Relaxed surfaces of WNiIr2 (Cmcm)

Miller indices refer to the conventional cell with roughly a = 5.4 Å, b = 9.3 Å, c = 4.3 Å. A slab's termination, or an adsorbate's site, needn't be the most stable one. Unless it was free, the lattice is the bulk crystal's, which may come from another functional.

A (010) slab (12 Ir, 6 Ni and 6 W atoms), relaxed in PBEsol:
24
Lattice="4.2912 0 0 0 5.4148 0 0 0 27.0232" pbc="T T F"
Ir 1.073 1.349 7.384
Ir 1.073 4.066 7.384
Ni 3.218 0 8.106
W 3.218 2.707 8.119
W 1.073 0 9.533
Ni 1.073 2.707 9.72
Ir 3.218 1.382 10.364
Ir 3.218 4.033 10.364
Ir 1.073 1.373 12.018
Ir 1.073 4.042 12.018
Ni 3.218 2.707 12.718
W 3.218 0 12.76
Ni 1.073 0 14.305
W 1.073 2.707 14.263
Ir 3.218 1.334 15.005
Ir 3.218 4.08 15.005
Ir 1.073 1.325 16.659
Ir 1.073 4.089 16.659
Ni 3.218 0 17.303
W 3.218 2.707 17.49
W 1.073 0 18.904
Ni 1.073 2.707 18.917
Ir 3.218 1.359 19.639
Ir 3.218 4.056 19.639

A (001) slab (12 Ir, 6 Ni and 6 W atoms), relaxed in PBEsol:
24
Lattice="5.3779 0 0 -2.6519 4.6786 0 0 0 25.468" pbc="T T F"
Ir -0.053 1.633 7.397
Ni -1.324 3.905 7.426
Ir 1.279 3.92 7.397
W 2.674 1.575 7.455
Ir 1.362 0.737 9.511
Ni 4.041 0.779 9.501
W -0.011 3.14 9.482
Ir 2.756 3.13 9.511
W 2.719 1.549 11.654
Ir -0.051 1.568 11.663
Ni -1.333 3.91 11.665
Ir 1.337 3.949 11.663
Ir 1.389 0.729 13.805
Ni 4.059 0.769 13.803
W 0.007 3.129 13.814
Ir 2.777 3.11 13.805
Ir -0.03 1.549 15.957
W 2.737 1.538 15.986
Ni -1.315 3.9 15.967
Ir 1.364 3.941 15.957
Ni 4.05 0.774 18.042
W 0.052 3.103 18.013
Ir 1.447 0.759 18.071
Ir 2.779 3.045 18.071

A (110) slab (12 Ir, 6 Ni and 6 W atoms), relaxed in PBEsol:
24
Lattice="4.2912 0 0 0 5.3779 0 0 0 27.3167" pbc="T T F"
Ir 3.218 1.335 7.505
Ni 3.218 4.03 7.558
Ir 1.073 2.793 8.101
W 1.073 5.341 8.222
W 3.218 2.717 9.703
Ir 3.218 5.305 9.814
Ir 1.073 1.398 10.564
Ni 1.073 4.027 10.579
Ni 3.218 1.339 12.087
Ir 3.218 3.989 12.069
Ir 1.073 0.055 12.865
W 1.073 2.662 12.894
W 3.218 5.368 14.422
Ir 3.218 2.597 14.452
Ni 1.073 1.313 15.229
Ir 1.073 4.041 15.248
Ni 3.218 4.002 16.737
Ir 3.218 1.254 16.752
Ir 1.073 2.724 17.503
W 1.073 5.313 17.614
W 3.218 2.689 19.095
Ir 3.218 5.236 19.215
Ir 1.073 1.317 19.811
Ni 1.073 4 19.759

A (221) slab (24 Ir, 12 Ni and 12 W atoms), relaxed in PBEsol:
48
Lattice="5.3779 0 0 2.6519 9.7748 0 0 0 25.3652" pbc="T T F"
Ir 1.266 3.625 7.448
Ir 5.276 8.41 7.423
Ni 3.969 3.536 7.507
W 2.719 8.41 7.494
Ir 4.042 0.874 7.685
Ni 1.356 0.914 7.756
Ir 2.708 5.837 7.761
W 5.315 5.764 7.779
W 5.373 2.447 9.324
Ir 2.622 2.453 9.412
Ni 3.984 7.298 9.484
Ir 6.635 7.282 9.481
W 5.307 9.602 9.689
Ni 1.334 4.695 9.805
Ir 4.043 4.726 9.771
Ir 2.725 9.564 9.75
Ni 1.337 1.309 11.496
Ir 3.982 1.288 11.501
Ir 2.612 6.202 11.498
W 5.374 6.191 11.512
Ir 5.423 3.549 11.83
Ir 4.033 8.496 11.785
Ni 6.704 8.471 11.816
W 2.655 3.552 11.851
W 2.723 0.216 13.515
Ir 5.333 0.219 13.535
Ni 6.704 5.072 13.549
Ir 3.997 5.046 13.58
Ir 1.396 2.48 13.864
Ni 4.041 2.459 13.869
Ir 5.418 7.341 13.867
W 2.656 7.351 13.853
Ir 5.304 3.979 15.615
Ir 3.987 8.816 15.594
Ni 6.696 8.848 15.56
W 2.723 3.941 15.676
Ni 4.045 6.245 15.881
Ir 6.773 6.261 15.884
Ir 2.756 1.314 15.953
W 5.383 1.321 16.041
Ni 4.022 2.853 17.609
Ir 5.322 7.705 17.605
W 2.714 7.778 17.586
Ir 1.336 2.893 17.68
Ir 4.112 0.142 17.918
Ni 1.409 0.232 17.858
Ir 2.753 5.132 17.942
W 5.311 5.132 17.871
